Relaxed structures: Ba(110) on CaO(110) (rock salt structure)

The metal film is strained to fit the substrate, and the learned potential PET-MAD placed it. DFT then relaxed the substrate's upper half and the film's two nearest planes, with the rest of the film rigid.

The interface (32 Ba, 45 Ca and 45 O atoms), relaxed in r2SCAN+rVV10:
122
Lattice="3.3798 9.5595 0 -13.5192 4.7797 0 0 0 30.8252" pbc="T T F"
Ca -5.073 2.391 5.5
Ca -1.693 2.391 5.5
O -11.828 4.779 5.531
O -8.449 4.779 5.531
O -5.069 4.779 5.531
O -1.689 4.779 5.531
O 1.691 4.779 5.531
Ca -11.832 7.17 5.5
Ca -8.452 7.17 5.5
Ca -5.073 7.17 5.5
Ca -1.693 7.17 5.5
Ca 1.687 7.17 5.5
O -8.449 9.559 5.531
O -5.069 9.559 5.531
O -1.689 9.559 5.531
O 1.691 9.559 5.531
Ca -8.452 11.95 5.5
Ca -5.073 11.95 5.5
O -6.76 2.39 7.043
O -3.381 2.39 7.043
O -0.001 2.39 7.043
Ca -10.139 4.778 7.042
Ca -6.759 4.778 7.042
Ca -3.379 4.778 7.042
Ca 0.001 4.778 7.042
O -10.14 7.17 7.043
O -6.76 7.17 7.043
O -3.38 7.17 7.043
O -0.001 7.17 7.043
Ca -10.138 9.558 7.042
Ca -6.759 9.558 7.042
Ca -3.379 9.558 7.042
Ca 0.001 9.558 7.042
Ca 3.381 9.558 7.042
O -10.14 11.949 7.043
O -6.76 11.949 7.043
Ca -5.07 2.39 8.796
Ca -1.69 2.39 8.796
O -11.829 4.78 8.796
O -8.45 4.78 8.796
O -5.07 4.78 8.796
O -1.69 4.78 8.796
O 1.69 4.78 8.796
Ca -11.829 7.17 8.796
Ca -8.45 7.17 8.796
Ca -5.07 7.17 8.796
Ca -1.69 7.17 8.796
Ca 1.69 7.17 8.796
O -8.45 9.559 8.796
O -5.07 9.559 8.796
O -1.69 9.559 8.796
O 1.69 9.559 8.796
Ca -8.45 11.949 8.796
Ca -5.07 11.949 8.796
O -6.764 2.407 10.491
O -3.381 2.407 10.488
O 0.001 2.386 10.496
Ca -13.501 4.778 10.487
Ca -10.14 4.769 10.495
Ca -6.77 4.781 10.484
Ca -3.399 4.792 10.479
Ca -0.03 4.783 10.492
O -10.146 7.15 10.501
O -6.767 7.155 10.497
O -3.38 7.173 10.492
O 0 7.176 10.489
Ca -10.164 9.554 10.509
Ca -6.766 9.556 10.513
Ca -3.363 9.564 10.503
Ca 0.026 9.57 10.49
O -10.143 11.948 10.499
O -6.767 11.955 10.503
Ca -5.082 2.405 12.075
Ca -1.7 2.414 12.094
O -1.766 4.806 12.113
O 1.61 4.78 12.105
Ca -11.829 7.169 12.097
Ca -8.453 7.168 12.086
Ca -5.067 7.193 12.081
Ca -1.678 7.207 12.094
Ca 1.669 7.166 12.088
O -8.488 9.535 12.103
O -5.047 9.557 12.086
O -1.621 9.581 12.088
O 1.763 9.562 12.108
Ca -8.469 11.907 12.098
Ca -5.077 11.923 12.09
O -11.801 4.764 12.183
O -8.455 4.763 12.186
O -5.108 4.792 12.157
Ba -6.643 4.794 14.329
Ba -10.327 4.701 14.35
Ba -2.971 4.871 14.359
Ba 2.869 9.57 14.362
Ba 0.82 4.761 14.508
Ba -0.93 9.717 14.524
Ba -8.749 9.466 14.636
Ba -4.818 9.582 14.627
Ba -2.097 3.039 18.023
Ba -4.687 6.941 18.022
Ba -0.488 7.82 18.041
Ba -2.972 11.793 18.013
Ba -8.912 5.919 18.202
Ba -7.171 10.738 18.267
Ba -11.419 9.194 18.447
Ba -9.804 13.913 18.368
Ba -5.628 4.533 21.723
Ba -1.404 5.728 21.723
Ba -12.388 6.923 21.723
Ba -8.163 8.118 21.723
Ba -3.938 9.313 21.723
Ba 0.286 10.508 21.723
Ba -10.698 11.703 21.723
Ba -6.473 12.898 21.723
Ba -2.249 3.338 25.265
Ba -9.008 5.728 25.265
Ba -4.783 6.923 25.265
Ba -0.559 8.118 25.265
Ba -11.543 9.313 25.265
Ba -7.318 10.508 25.265
Ba -3.093 11.703 25.265
Ba -9.853 14.093 25.265

The strained film alone (32 Ba atoms), relaxed in r2SCAN+rVV10:
32
Lattice="3.3798 9.5595 0 -13.5192 4.7797 0 0 0 30.8252" pbc="T T F"
Ba -1.604 5.84 14.724
Ba -12.687 6.959 14.736
Ba -4.185 9.357 14.708
Ba 0.025 10.611 14.695
Ba -10.942 11.783 14.717
Ba -5.843 4.612 14.756
Ba -8.441 8.139 14.762
Ba -6.702 12.925 14.804
Ba -2.403 3.397 18.148
Ba -11.697 9.362 18.146
Ba -9.18 5.758 18.175
Ba -4.945 6.974 18.17
Ba -0.707 8.183 18.164
Ba -7.484 10.53 18.178
Ba -3.261 11.744 18.162
Ba -10.008 14.132 18.151
Ba -5.628 4.533 21.723
Ba -1.404 5.728 21.723
Ba -12.388 6.923 21.723
Ba -8.163 8.118 21.723
Ba -3.938 9.313 21.723
Ba 0.286 10.508 21.723
Ba -10.698 11.703 21.723
Ba -6.473 12.898 21.723
Ba -2.249 3.338 25.265
Ba -9.008 5.728 25.265
Ba -4.783 6.923 25.265
Ba -0.559 8.118 25.265
Ba -11.543 9.313 25.265
Ba -7.318 10.508 25.265
Ba -3.093 11.703 25.265
Ba -9.853 14.093 25.265

The substrate's slab alone (45 Ca and 45 O atoms), relaxed in r2SCAN+rVV10:
90
Lattice="3.3798 9.5595 0 -13.5192 4.7797 0 0 0 30.8252" pbc="T T F"
Ca -5.073 2.391 5.5
Ca -1.693 2.391 5.5
O -11.828 4.779 5.531
O -8.449 4.779 5.531
O -5.069 4.779 5.531
O -1.689 4.779 5.531
O 1.691 4.779 5.531
Ca -11.832 7.17 5.5
Ca -8.452 7.17 5.5
Ca -5.073 7.17 5.5
Ca -1.693 7.17 5.5
Ca 1.687 7.17 5.5
O -8.449 9.559 5.531
O -5.069 9.559 5.531
O -1.689 9.559 5.531
O 1.691 9.559 5.531
Ca -8.452 11.95 5.5
Ca -5.073 11.95 5.5
O -6.76 2.39 7.043
O -3.381 2.39 7.043
O -0.001 2.39 7.043
Ca -10.139 4.778 7.042
Ca -6.759 4.778 7.042
Ca -3.379 4.778 7.042
Ca 0.001 4.778 7.042
O -10.14 7.17 7.043
O -6.76 7.17 7.043
O -3.38 7.17 7.043
O -0.001 7.17 7.043
Ca -10.138 9.558 7.042
Ca -6.759 9.558 7.042
Ca -3.379 9.558 7.042
Ca 0.001 9.558 7.042
Ca 3.381 9.558 7.042
O -10.14 11.949 7.043
O -6.76 11.949 7.043
Ca -5.07 2.39 8.796
Ca -1.69 2.39 8.796
O -11.829 4.78 8.796
O -8.45 4.78 8.796
O -5.07 4.78 8.796
O -1.69 4.78 8.796
O 1.69 4.78 8.796
Ca -11.829 7.17 8.796
Ca -8.45 7.17 8.796
Ca -5.07 7.17 8.796
Ca -1.69 7.17 8.796
Ca 1.69 7.17 8.796
O -8.45 9.559 8.796
O -5.07 9.559 8.796
O -1.69 9.559 8.796
O 1.69 9.559 8.796
Ca -8.45 11.949 8.796
Ca -5.07 11.949 8.796
Ca 0.002 0.001 10.551
O -6.76 2.39 10.555
O -3.381 2.39 10.555
O -0.001 2.39 10.555
Ca -10.138 4.78 10.551
Ca -6.758 4.78 10.551
Ca -3.378 4.78 10.551
Ca 0.002 4.78 10.551
O -10.14 7.17 10.555
O -6.761 7.17 10.555
O -3.381 7.17 10.555
O -0.001 7.17 10.555
Ca -10.138 9.56 10.551
Ca -6.758 9.56 10.551
Ca -3.378 9.56 10.551
Ca 0.002 9.56 10.551
O -10.14 11.95 10.555
O -6.761 11.95 10.555
Ca -5.071 2.395 12.093
Ca -1.691 2.395 12.093
O -11.831 4.771 12.06
O -8.451 4.77 12.06
O -5.071 4.771 12.06
O -1.691 4.77 12.06
Ca -11.831 7.175 12.093
Ca -8.451 7.174 12.093
Ca -5.071 7.174 12.093
Ca -1.691 7.174 12.093
Ca 1.688 7.174 12.093
O -11.831 9.55 12.06
O -8.451 9.55 12.06
O -5.071 9.55 12.06
O -1.691 9.55 12.06
O 1.688 9.55 12.06
Ca -8.451 11.954 12.093
Ca -5.071 11.954 12.093

The strained film alone (32 Ba atoms), relaxed in r2SCAN+rVV10:
32
Lattice="3.3798 9.5595 0 -13.5192 4.7797 0 0 0 30.8252" pbc="T T F"
Ba -0.164 1.276 14.382
Ba -6.924 3.665 14.382
Ba -2.699 4.86 14.382
Ba 1.526 6.055 14.382
Ba -9.458 7.25 14.382
Ba -5.234 8.445 14.382
Ba -1.009 9.64 14.382
Ba -7.769 12.03 14.382
Ba -3.56 2.467 17.823
Ba 0.665 3.662 17.823
Ba -10.319 4.857 17.823
Ba -6.094 6.052 17.823
Ba -1.87 7.247 17.823
Ba 2.355 8.442 17.823
Ba -8.629 9.637 17.823
Ba -4.405 10.832 17.823
Ba -0.178 1.28 21.376
Ba -6.938 3.67 21.376
Ba -2.713 4.865 21.376
Ba 1.512 6.06 21.376
Ba -9.472 7.255 21.376
Ba -5.248 8.45 21.376
Ba -1.023 9.645 21.376
Ba -7.783 12.034 21.376
Ba -3.558 2.475 24.918
Ba 0.667 3.67 24.918
Ba -10.317 4.865 24.918
Ba -6.093 6.06 24.918
Ba -1.868 7.255 24.918
Ba 2.357 8.45 24.918
Ba -8.627 9.645 24.918
Ba -4.403 10.84 24.918
